Relaxed structures from a DFT study of interstitial H in amorphous In-Ga-Zn oxide (In:Ga:Zn = 3:1:1)

They can include metastable forms and reference structures, such as a clean host or a free molecule. Learned potentials proposed many of the starting structures, and made any amorphous part.

A periodic cell (Ga14HIn42O98Zn14, charge +1), relaxed in r2SCAN:
169
Lattice="12.9744 0 0 0 12.9744 0 0 0 12.9744" pbc="T T T"
Ga 11.99 4.259 0.038
O 9.031 6.661 0.029
O 3.054 7.808 0.075
O 1.594 0.763 0.258
In 3.338 1.941 0.522
In 1.174 6.856 0.459
O 4.629 0.357 0.604
O 8.036 1.525 0.642
O 5.171 3.17 0.616
O 10.113 4.242 0.585
O 11.92 2.435 0.691
In 10.434 11.725 0.777
O 0.319 5.028 1.081
O 12.324 10.673 1.106
In 0.972 12.052 1.206
In 9.933 2.208 1.295
Zn 4.982 5.037 1.346
O 5.954 7.482 1.347
In 6.212 9.612 1.36
O 2.443 10.665 1.378
Zn 9.018 5.45 1.649
O 11.571 7.357 1.609
In 6.953 2.886 1.789
O 6.97 4.987 1.776
Zn 3.887 7.553 1.837
O 10.27 0.277 2.246
O 9.497 10.452 2.195
O 3.457 5.682 2.275
O 1.266 7.738 2.377
O 6.76 11.52 2.365
O 2.794 2.287 2.475
In 12.621 9.049 2.487
In 5.285 12.897 2.451
Zn 12.232 5.755 2.602
O 4.381 9.26 2.687
O 8.813 3.047 2.882
Zn 6.852 6.633 2.936
O 8.848 6.753 3.069
O 0.448 12.829 3.124
O 5.875 1.75 3.179
Ga 3.03 10.47 3.165
In 2.435 4.133 3.25
In 8.658 12.07 3.28
O 7.077 9.115 3.364
O 3.537 12.305 3.418
H 6.984 10.069 3.536
In 9.279 8.872 3.623
Zn 11.612 0.487 3.67
O 11.102 4.78 3.839
O 1.24 10.096 3.838
In 2.075 0.936 3.939
O 0.78 5.211 3.921
Zn 1.606 6.925 4.098
O 11.365 8.738 4.104
Zn 5.072 8.647 4.481
O 5.982 6.812 4.645
Ga 5.162 2.451 4.694
O 4.126 3.993 4.674
O 8.479 0.532 4.754
O 1.404 2.765 4.821
O 11.263 1.98 4.907
In 9.126 2.541 4.87
In 9.739 5.957 4.856
O 3.302 7.473 4.906
O 8.931 10.645 4.886
Ga 0.323 11.389 4.876
O 11.555 11.938 4.904
In 12.517 3.797 5.043
O 3.754 10.252 5.131
O 3.822 1.338 5.308
Zn 4.192 12.345 5.398
O 9.012 7.835 5.53
O 1.581 12.53 5.609
O 8.559 4.46 5.745
In 4.334 5.824 5.652
O 6.622 2.546 5.81
In 2.12 9.072 5.841
O 6.03 11.959 5.889
O 0.755 7.417 5.951
Zn 7.394 10.55 5.993
In 11.784 8.279 6.063
O 6.183 9.072 6.306
O 0.309 10.101 6.34
In 7.235 7.272 6.398
In 10.239 11.355 6.42
In 2.75 2.852 6.49
O 11.131 6.313 6.46
In 7.375 0.554 6.576
Ga 7.055 4.074 6.77
O 2.596 5.055 6.866
In 11.434 1.459 7.062
O 9.265 1.856 7.074
O 12.364 3.36 7.07
O 5.941 5.599 7.063
In 4.795 10.338 7.204
Zn 0.978 6.072 7.323
O 8.369 11.698 7.382
Ga 1.983 12.692 7.401
O 10.859 9.584 7.468
O 3.773 12.195 7.481
O 3.191 9.117 7.615
O 1.683 1.491 7.66
O 4.385 3.368 7.772
O 11.472 12.454 7.806
O 8.142 6.666 8.203
In 10.205 6.235 8.307
O 6.411 0.853 8.423
In 12.73 10.393 8.361
O 7.223 3.62 8.553
Ga 3.392 4.796 8.652
O 12.791 5.748 8.786
O 1.358 11.641 8.795
Ga 5.564 2.51 9.073
In 9.169 2.566 9.108
O 3.006 6.617 9.136
Ga 2.52 8.419 9.125
O 5.794 10.712 9.068
O 11.354 1.865 9.226
In 12.366 3.74 9.166
O 0.7 8.644 9.236
Zn 10.05 9.301 9.303
In 4.79 12.674 9.332
O 1.859 3.854 9.408
O 10.26 4.464 9.387
In 6.637 5.71 9.362
In 7.729 11.824 9.384
Zn 2.235 1.916 9.491
O 10.79 7.617 9.718
O 4.051 1.545 9.752
O 8.999 0.419 9.898
O 4.745 4.798 9.986
O 11.47 10.721 10.039
In 11.027 12.847 10.007
O 8.429 9.964 10.08
In 12.731 7.048 10.404
O 0.947 0.816 10.464
O 5.862 7.426 10.567
O 3.521 8.921 10.607
Ga 1.768 12.159 10.562
In 5.764 9.468 10.78
O 6.173 2.627 10.901
O 3.542 11.863 10.859
O 6.452 12.58 10.965
O 7.576 5.359 11.149
O 9.167 2.734 11.203
Ga 1.698 4.228 11.229
In 3.813 6.762 11.184
O 12.935 3.523 11.399
In 9.493 4.802 11.503
O 1.659 6.027 11.49
In 7.693 1.244 11.595
Ga 5.031 3.825 11.727
O 11.434 5.842 11.893
Ga 8.775 9.965 11.929
In 12.268 10.105 11.898
O 1.187 10.971 11.862
O 3.108 3.361 11.981
O 11.656 12.681 12.086
In 12.91 1.427 12.174
O 12.923 8.139 12.213
Zn 5.005 12.188 12.187
O 10.397 9.162 12.363
O 8.922 11.706 12.394
O 5.031 5.593 12.454
In 6.941 6.834 12.502
O 7.27 9.061 12.469
In 2.916 9.849 12.462
O 4.989 10.272 12.659
Ga 10.754 7.388 12.92

A periodic cell (Ga14HIn42O98Zn14, charge +1), relaxed in HSE06:
169
Lattice="12.9744 0 0 0 12.9744 0 0 0 12.9744" pbc="T T T"
Ga 11.969 4.266 0.02
O 8.985 6.676 0.063
O 3.038 7.803 0.092
O 1.561 0.777 0.301
In 1.148 6.869 0.444
In 3.324 1.936 0.536
O 4.589 0.337 0.614
O 8.041 1.564 0.606
O 5.168 3.151 0.61
O 10.091 4.243 0.561
O 11.891 2.443 0.659
In 10.442 11.723 0.791
O 0.28 5.054 1.056
O 12.33 10.676 1.1
In 0.976 12.053 1.229
In 9.928 2.207 1.287
Zn 4.996 5.022 1.335
O 5.965 7.483 1.327
In 6.204 9.608 1.347
O 2.434 10.665 1.39
Zn 8.982 5.438 1.648
O 11.554 7.38 1.588
In 6.949 2.87 1.791
O 6.955 4.957 1.831
Zn 3.906 7.533 1.829
O 10.269 0.276 2.244
O 9.542 10.458 2.236
O 3.486 5.666 2.297
O 1.196 7.707 2.38
O 6.764 11.522 2.362
In 5.282 12.884 2.441
O 2.788 2.284 2.483
In 12.593 9.05 2.491
Zn 12.245 5.772 2.602
O 4.378 9.254 2.686
O 8.818 3.017 2.875
Zn 6.864 6.647 2.939
O 8.859 6.743 3.083
O 0.465 12.829 3.138
O 5.87 1.734 3.168
Ga 3.026 10.463 3.173
In 2.465 4.123 3.266
O 7.097 9.119 3.325
In 8.663 12.055 3.292
O 3.554 12.293 3.428
H 6.992 10.066 3.502
In 9.278 8.867 3.642
Zn 11.613 0.467 3.679
O 1.237 10.089 3.837
In 2.088 0.931 3.949
O 11.135 4.812 3.875
O 0.81 5.179 3.918
Zn 1.592 6.915 4.102
O 11.361 8.716 4.116
Zn 5.047 8.648 4.489
O 5.96 6.832 4.637
Ga 5.172 2.435 4.691
O 4.142 3.98 4.678
O 8.477 0.524 4.755
O 1.421 2.75 4.837
O 11.259 1.978 4.908
In 9.129 2.527 4.859
In 9.739 5.956 4.869
O 3.285 7.456 4.923
O 8.935 10.644 4.902
Ga 0.343 11.382 4.888
O 11.575 11.924 4.92
In 12.534 3.773 5.032
O 3.746 10.233 5.14
O 3.831 1.333 5.307
Zn 4.195 12.334 5.408
O 8.973 7.819 5.523
In 4.335 5.813 5.637
O 1.598 12.525 5.615
O 8.565 4.44 5.724
O 6.625 2.533 5.806
In 2.13 9.056 5.862
O 6.031 11.958 5.915
O 0.75 7.415 5.963
Zn 7.398 10.557 6.012
In 11.797 8.281 6.071
O 6.179 9.08 6.318
O 0.34 10.098 6.349
In 7.204 7.275 6.386
In 10.246 11.364 6.425
In 2.77 2.846 6.495
O 11.091 6.353 6.491
In 7.381 0.548 6.577
Ga 7.062 4.066 6.754
O 2.615 5.05 6.87
O 5.941 5.584 7.024
In 11.414 1.476 7.065
O 9.262 1.864 7.072
O 12.361 3.356 7.06
In 4.798 10.33 7.223
Zn 1.001 6.073 7.34
O 8.379 11.711 7.393
Ga 1.997 12.694 7.404
O 10.89 9.607 7.453
O 3.779 12.174 7.493
O 3.2 9.112 7.63
O 1.725 1.49 7.664
O 4.389 3.366 7.774
O 11.453 12.482 7.802
O 8.093 6.666 8.19
In 10.139 6.25 8.306
O 6.421 0.854 8.418
In 12.756 10.386 8.36
O 7.225 3.627 8.537
Ga 3.396 4.791 8.656
O 12.836 5.734 8.817
O 1.347 11.662 8.797
Ga 5.572 2.513 9.063
In 9.17 2.575 9.091
O 3.017 6.615 9.149
Ga 2.524 8.408 9.136
O 5.799 10.708 9.087
O 11.351 1.878 9.225
In 12.346 3.752 9.153
O 0.706 8.631 9.209
Zn 10.087 9.33 9.297
In 4.805 12.68 9.321
O 1.882 3.851 9.418
O 10.254 4.478 9.363
In 6.618 5.704 9.357
In 7.735 11.834 9.392
Zn 2.257 1.919 9.499
O 4.077 1.542 9.742
O 10.792 7.622 9.673
O 9.004 0.421 9.906
O 4.752 4.799 9.98
O 11.513 10.734 10.036
In 11.023 12.852 9.999
O 8.479 10.004 10.071
In 12.705 7.062 10.389
O 0.989 0.824 10.497
O 5.832 7.437 10.574
O 3.498 8.916 10.63
Ga 1.779 12.154 10.563
In 5.708 9.47 10.788
O 3.556 11.87 10.831
O 6.175 2.653 10.89
O 6.461 12.602 10.965
O 7.613 5.434 11.111
O 9.138 2.759 11.16
Ga 1.692 4.224 11.229
In 3.8 6.753 11.199
O 12.926 3.531 11.392
In 9.484 4.798 11.488
O 1.684 6.012 11.512
In 7.682 1.278 11.572
Ga 5.008 3.812 11.727
O 11.392 5.866 11.884
Ga 8.78 9.965 11.917
In 12.279 10.103 11.899
O 1.2 10.968 11.862
O 3.097 3.342 11.989
O 11.647 12.7 12.067
In 12.909 1.426 12.174
O 0 8.156 12.163
Zn 4.997 12.198 12.174
O 10.405 9.145 12.331
O 5.039 5.583 12.441
O 7.253 9.084 12.44
O 8.936 11.681 12.433
In 6.931 6.863 12.472
In 2.899 9.833 12.489
O 4.967 10.276 12.665
Ga 10.698 7.383 12.931

A periodic cell (Ga14HIn42O98Zn14, charge -1), relaxed in r2SCAN:
169
Lattice="12.9744 0 0 0 12.9744 0 0 0 12.9744" pbc="T T T"
O 9.034 6.618 0.044
Ga 12.029 4.241 0.073
O 3.083 7.72 0.082
O 1.645 0.674 0.275
In 3.363 1.906 0.545
In 1.185 6.858 0.469
O 4.733 0.4 0.596
O 8.084 1.581 0.615
O 5.17 3.182 0.602
O 10.157 4.225 0.579
O 11.968 2.417 0.742
In 10.462 11.735 0.793
O 0.364 5.019 1.102
O 12.343 10.729 1.119
In 9.967 2.207 1.323
Zn 5.016 5.028 1.375
O 5.986 7.506 1.363
O 2.148 10.239 1.385
In 1.142 12.027 1.402
In 6.307 9.647 1.515
O 11.614 7.377 1.585
O 7.006 5.002 1.738
Zn 9.041 5.387 1.675
In 6.963 2.891 1.771
Zn 3.955 7.532 1.812
O 6.844 11.642 1.979
O 9.506 10.414 2.165
O 10.203 0.264 2.264
O 3.545 5.677 2.378
O 2.713 2.287 2.454
O 1.162 7.59 2.467
In 12.652 9.076 2.486
In 5.193 12.835 2.491
Zn 12.352 5.838 2.651
O 4.356 9.245 2.682
O 3.058 12.295 2.844
O 8.828 3.066 2.892
Zn 6.928 6.718 2.933
O 5.8 1.818 3.081
O 8.913 6.731 3.053
Ga 2.956 10.417 3.142
In 8.544 12.019 3.206
O 0.323 12.822 3.205
In 2.447 4.116 3.263
O 7.052 9.131 3.501
In 9.259 8.874 3.626
Zn 11.502 0.46 3.72
O 11.175 4.822 3.832
In 2.044 0.89 3.943
O 1.147 10.08 3.865
O 0.844 5.195 4.009
O 11.366 8.717 4.11
H 5.456 12.271 4.138
Zn 1.647 6.923 4.21
Zn 5.092 8.552 4.407
O 6.006 6.662 4.619
O 8.376 0.493 4.722
Ga 5.196 2.38 4.674
O 4.105 3.9 4.74
O 1.396 2.712 4.833
O 11.206 1.99 4.917
In 9.054 2.495 4.886
In 9.77 5.947 4.853
O 8.919 10.665 4.876
Ga 0.271 11.415 4.901
O 3.354 7.513 4.967
O 3.668 10.406 5.017
O 11.507 11.977 5.035
In 12.525 3.78 5.064
Zn 7.076 10.286 5.212
O 3.847 1.234 5.262
O 8.994 7.804 5.523
Zn 4.349 12.288 5.46
In 4.345 5.786 5.633
O 1.565 12.521 5.63
O 8.558 4.45 5.745
O 6.64 2.495 5.813
In 2.165 9.165 5.864
O 0.844 7.458 6.042
In 11.858 8.284 6.067
O 6.04 8.906 6.246
O 6.138 11.696 6.173
In 7.231 7.211 6.376
O 0.309 10.121 6.367
In 2.796 2.821 6.451
O 11.149 6.328 6.454
In 10.159 11.273 6.471
In 7.455 0.402 6.641
Ga 7.049 4.039 6.763
O 2.631 5.011 6.843
In 11.419 1.397 7.056
O 9.264 1.832 7.076
O 12.36 3.294 7.072
O 5.932 5.561 7.084
In 4.961 10.293 7.336
Ga 2.06 12.668 7.395
Zn 1.174 6.206 7.508
O 10.879 9.538 7.495
O 3.845 12.167 7.506
O 3.231 9.217 7.64
O 8.515 11.794 7.576
O 1.772 1.472 7.658
O 4.403 3.338 7.805
O 11.497 12.417 7.87
O 8.147 6.647 8.193
In 10.22 6.25 8.293
O 6.409 0.845 8.423
In 12.721 10.462 8.374
O 7.231 3.615 8.552
Ga 3.385 4.772 8.627
O 12.806 5.75 8.804
O 1.408 11.649 8.801
O 2.834 6.625 8.98
Ga 5.582 2.469 9.058
In 9.189 2.572 9.104
In 12.377 3.735 9.144
Ga 2.503 8.468 9.107
O 11.353 1.863 9.225
O 0.682 8.661 9.189
O 5.848 10.682 9.208
Zn 10.092 9.29 9.336
O 1.859 3.836 9.405
O 10.28 4.475 9.372
In 6.642 5.703 9.357
In 4.835 12.656 9.382
Zn 2.271 1.903 9.49
In 7.8 11.782 9.509
O 4.08 1.528 9.791
O 10.782 7.582 9.756
O 8.994 0.465 9.972
O 4.663 4.91 10.007
In 11.013 12.847 10.035
O 8.456 9.887 10.127
O 11.479 10.709 10.082
In 12.743 7.067 10.411
O 0.999 0.825 10.494
O 5.851 7.414 10.573
O 3.504 8.855 10.612
Ga 1.82 12.163 10.571
O 6.167 2.7 10.877
In 5.785 9.438 10.895
O 3.591 11.846 10.889
O 6.476 12.61 11.012
O 7.603 5.394 11.132
O 9.155 2.792 11.188
Ga 1.693 4.201 11.23
In 3.8 6.727 11.157
O 12.939 3.499 11.427
In 9.524 4.831 11.497
O 1.691 5.999 11.48
In 7.678 1.312 11.592
Ga 4.999 3.833 11.743
O 1.228 10.941 11.799
O 11.475 5.854 11.923
In 12.311 10.123 11.948
O 3.099 3.333 11.99
Ga 8.823 9.897 11.971
O 11.654 12.721 12.083
In 12.962 1.386 12.227
O 0.102 8.18 12.174
O 9.031 11.651 12.328
Zn 5.056 12.122 12.258
O 10.456 9.1 12.36
O 5.039 5.593 12.474
In 6.941 6.813 12.532
O 7.293 9.045 12.521
In 2.883 9.77 12.464
O 4.955 10.216 12.733
Ga 10.737 7.351 12.953

A periodic cell (Ga14HIn42O98Zn14, charge -1), relaxed in HSE06:
169
Lattice="12.9744 0 0 0 12.9744 0 0 0 12.9744" pbc="T T T"
O 9.011 6.638 0.047
Ga 12.006 4.245 0.052
O 3.065 7.728 0.093
O 1.617 0.68 0.316
In 1.172 6.865 0.453
O 4.684 0.369 0.62
O 8.086 1.621 0.585
In 3.354 1.9 0.56
O 5.173 3.163 0.601
O 10.134 4.226 0.563
O 11.938 2.422 0.707
In 10.477 11.726 0.809
O 0.321 5.049 1.073
O 12.352 10.722 1.108
In 9.961 2.206 1.319
O 6.006 7.51 1.345
Zn 5.037 5.016 1.366
O 2.168 10.269 1.379
In 1.143 12.029 1.434
In 6.303 9.646 1.517
O 11.561 7.402 1.582
Zn 9.02 5.407 1.658
In 6.968 2.88 1.781
O 7.002 4.976 1.79
Zn 3.979 7.516 1.795
O 6.849 11.631 1.998
O 9.548 10.417 2.206
O 10.207 0.261 2.258
O 3.561 5.663 2.373
O 2.706 2.29 2.461
O 1.08 7.559 2.467
In 12.602 9.07 2.497
In 5.197 12.826 2.499
Zn 12.362 5.861 2.648
O 4.351 9.235 2.677
O 8.835 3.022 2.896
Zn 6.935 6.729 2.942
O 3.069 12.289 2.884
O 5.799 1.809 3.077
O 8.918 6.725 3.068
Ga 2.948 10.408 3.145
In 8.554 12.004 3.213
O 0.334 12.83 3.216
In 2.483 4.111 3.276
O 7.058 9.131 3.489
In 9.25 8.868 3.645
Zn 11.502 0.443 3.73
O 1.127 10.078 3.843
O 11.212 4.856 3.875
In 2.051 0.891 3.951
O 0.879 5.162 4.007
O 11.351 8.701 4.133
H 5.49 12.26 4.137
Zn 1.626 6.915 4.21
Zn 5.062 8.552 4.416
O 5.977 6.68 4.614
O 8.384 0.483 4.727
Ga 5.203 2.365 4.674
O 4.121 3.891 4.74
O 11.21 1.985 4.924
In 9.065 2.479 4.886
O 1.413 2.698 4.851
In 9.77 5.946 4.865
O 8.913 10.663 4.89
Ga 0.288 11.405 4.907
O 3.333 7.491 4.977
O 3.65 10.375 5.012
O 11.52 11.951 5.035
In 12.547 3.761 5.056
Zn 7.073 10.274 5.221
O 3.855 1.228 5.263
O 8.95 7.782 5.519
Zn 4.338 12.265 5.452
In 4.343 5.775 5.626
O 1.575 12.516 5.633
O 8.564 4.432 5.73
O 6.641 2.484 5.812
In 2.174 9.143 5.886
O 0.835 7.456 6.05
In 11.864 8.286 6.081
O 6.13 11.688 6.183
O 6.025 8.909 6.254
In 7.195 7.209 6.367
O 0.339 10.114 6.371
In 2.815 2.815 6.456
O 11.105 6.37 6.487
In 10.162 11.287 6.469
In 7.45 0.392 6.631
Ga 7.057 4.029 6.752
O 2.651 4.999 6.844
In 11.407 1.416 7.065
O 9.267 1.84 7.078
O 12.362 3.294 7.066
O 5.932 5.542 7.051
In 4.969 10.291 7.356
Ga 2.072 12.669 7.393
Zn 1.201 6.207 7.522
O 10.9 9.568 7.479
O 3.848 12.148 7.515
O 8.525 11.817 7.574
O 1.811 1.47 7.661
O 3.241 9.215 7.654
O 4.408 3.334 7.813
O 11.492 12.443 7.864
O 8.095 6.651 8.188
In 10.15 6.264 8.293
O 6.415 0.839 8.414
In 12.737 10.467 8.367
O 7.234 3.618 8.54
Ga 3.39 4.766 8.631
O 12.845 5.737 8.831
O 1.398 11.669 8.797
O 2.834 6.626 8.969
Ga 5.589 2.464 9.051
In 9.193 2.58 9.088
In 12.356 3.751 9.132
Ga 2.506 8.462 9.117
O 11.353 1.879 9.225
O 0.687 8.664 9.184
O 5.854 10.68 9.222
O 10.271 4.489 9.348
Zn 10.119 9.321 9.332
O 1.883 3.833 9.416
In 6.627 5.689 9.358
In 4.842 12.657 9.373
Zn 2.288 1.903 9.497
In 7.802 11.804 9.499
O 10.779 7.592 9.711
O 4.101 1.519 9.784
O 9.006 0.467 9.979
O 4.666 4.93 10.003
In 11.017 12.856 10.027
O 8.492 9.939 10.119
O 11.512 10.724 10.076
In 12.712 7.077 10.388
O 1.039 0.825 10.527
O 5.84 7.426 10.586
O 3.499 8.841 10.627
Ga 1.827 12.151 10.568
O 6.166 2.721 10.867
In 5.761 9.442 10.9
O 3.601 11.849 10.871
O 6.486 12.634 11.005
O 9.129 2.815 11.149
O 7.625 5.445 11.108
Ga 1.696 4.199 11.23
In 3.8 6.721 11.169
O 12.942 3.504 11.422
In 9.513 4.83 11.489
O 1.728 5.989 11.497
In 7.677 1.339 11.574
Ga 4.987 3.822 11.751
O 1.242 10.906 11.773
O 11.433 5.859 11.902
In 12.321 10.116 11.942
O 3.096 3.317 11.999
Ga 8.825 9.917 11.961
O 11.656 12.732 12.063
In 12.965 1.382 12.23
O 0.078 8.158 12.152
Zn 5.059 12.141 12.246
O 10.456 9.105 12.329
O 9.04 11.648 12.377
O 5.053 5.587 12.466
In 6.942 6.846 12.502
O 7.288 9.069 12.499
In 2.892 9.771 12.475
O 4.954 10.226 12.727
Ga 10.717 7.36 12.942

A periodic cell (Ga14In42O98Zn14), relaxed in r2SCAN:
168
Lattice="12.9744 0 0 0 12.9744 0 0 0 12.9744" pbc="T T T"
Ga 11.99 4.267 0.04
O 9.035 6.656 0.018
O 3.035 7.821 0.081
O 1.592 0.772 0.282
In 3.333 1.964 0.53
In 1.167 6.868 0.475
O 4.628 0.388 0.589
O 8.032 1.563 0.643
O 5.168 3.198 0.629
O 10.114 4.247 0.585
O 11.919 2.444 0.689
In 10.459 11.741 0.769
O 0.326 5.029 1.082
O 12.335 10.672 1.105
In 0.973 12.057 1.231
In 9.935 2.222 1.311
O 5.935 7.498 1.341
Zn 5.023 5.082 1.385
O 2.439 10.665 1.391
In 6.28 9.635 1.508
Zn 9.005 5.438 1.649
O 11.613 7.357 1.598
In 6.955 2.922 1.806
O 6.988 5.024 1.795
Zn 3.889 7.559 1.817
O 10.274 0.286 2.243
O 9.504 10.454 2.152
O 3.469 5.688 2.298
O 6.766 11.596 2.329
O 1.267 7.727 2.414
In 5.26 12.924 2.444
O 2.781 2.295 2.482
In 12.629 9.057 2.51
Zn 12.249 5.756 2.619
O 4.355 9.247 2.704
O 8.818 3.051 2.902
Zn 6.919 6.81 2.953
O 8.918 6.746 3.05
O 0.418 12.844 3.138
O 5.869 1.769 3.175
Ga 3.006 10.465 3.189
In 8.655 12.071 3.24
In 2.441 4.142 3.266
O 7.087 9.042 3.422
O 3.506 12.324 3.391
In 9.265 8.88 3.606
Zn 11.584 0.483 3.703
O 1.186 10.122 3.826
In 2.055 0.941 3.945
O 11.123 4.777 3.853
O 0.79 5.219 3.944
O 11.359 8.733 4.117
Zn 1.605 6.934 4.154
Zn 5.019 8.532 4.444
O 8.456 0.53 4.73
Ga 5.176 2.431 4.712
O 4.123 3.959 4.696
O 5.991 6.705 4.653
O 1.402 2.765 4.833
O 8.898 10.66 4.849
O 11.257 1.986 4.92
In 9.114 2.529 4.899
In 9.741 5.951 4.854
Ga 0.285 11.392 4.904
O 3.307 7.461 4.963
Zn 7.012 10.337 5.026
O 11.518 11.951 4.966
In 12.523 3.811 5.084
O 3.683 10.28 5.1
O 3.826 1.318 5.313
Zn 4.149 12.316 5.38
O 9.007 7.819 5.524
O 1.566 12.53 5.621
In 4.35 5.791 5.669
O 6.627 2.517 5.833
O 8.557 4.457 5.76
O 6.014 11.851 5.771
In 2.136 9.096 5.898
O 0.789 7.434 6.026
In 11.801 8.272 6.078
O 6.088 8.998 6.201
In 7.233 7.273 6.392
O 0.303 10.107 6.356
In 10.12 11.312 6.433
In 7.367 0.435 6.548
In 2.765 2.841 6.491
O 11.127 6.309 6.456
Ga 7.059 4.056 6.783
O 2.626 5.017 6.853
In 11.417 1.42 7.069
O 9.275 1.86 7.076
O 12.364 3.312 7.089
O 5.945 5.585 7.103
In 4.915 10.355 7.196
Ga 2.019 12.678 7.405
Zn 1.166 6.209 7.51
O 10.839 9.571 7.475
O 8.389 11.79 7.458
O 3.813 12.185 7.473
O 3.235 9.214 7.649
O 1.724 1.477 7.669
O 4.392 3.354 7.821
O 11.45 12.421 7.836
O 8.138 6.687 8.21
In 10.203 6.249 8.299
O 6.378 0.819 8.388
In 12.682 10.46 8.354
O 7.219 3.612 8.569
Ga 3.383 4.798 8.643
O 12.786 5.762 8.798
O 1.372 11.645 8.803
O 2.8 6.647 8.982
Ga 5.567 2.454 9.057
In 9.174 2.574 9.104
Ga 2.503 8.499 9.126
O 5.808 10.707 9.109
O 11.352 1.861 9.245
In 12.359 3.749 9.157
O 0.677 8.705 9.239
Zn 10.026 9.301 9.311
O 1.859 3.854 9.405
O 10.257 4.477 9.382
In 6.629 5.723 9.36
In 7.744 11.834 9.412
In 4.783 12.638 9.357
Zn 2.249 1.919 9.498
O 10.771 7.617 9.732
O 4.054 1.509 9.777
O 8.978 0.461 9.947
O 4.657 4.952 10.015
In 10.992 12.85 10.03
O 8.408 9.952 10.117
O 11.442 10.725 10.062
In 12.725 7.073 10.396
O 0.976 0.823 10.482
O 5.861 7.449 10.576
O 3.517 8.894 10.621
Ga 1.776 12.157 10.574
In 5.815 9.481 10.838
O 6.137 2.685 10.883
O 3.545 11.826 10.894
O 6.45 12.616 10.98
O 9.141 2.779 11.199
Ga 1.695 4.24 11.223
O 7.558 5.38 11.152
In 3.798 6.775 11.174
O 12.938 3.532 11.4
In 9.486 4.833 11.5
O 1.69 6.036 11.491
In 7.668 1.301 11.599
Ga 5.011 3.864 11.749
O 11.44 5.848 11.898
In 12.281 10.099 11.899
O 1.193 10.971 11.87
O 3.104 3.367 11.975
Ga 8.792 9.958 11.962
O 11.669 12.7 12.091
In 12.921 1.438 12.177
O 12.946 8.14 12.201
Zn 5.032 12.171 12.219
O 10.416 9.149 12.369
O 8.965 11.71 12.367
O 5.021 5.619 12.477
In 6.934 6.853 12.518
O 7.295 9.069 12.532
In 2.943 9.867 12.477
O 5.019 10.267 12.71
Ga 10.757 7.382 12.932
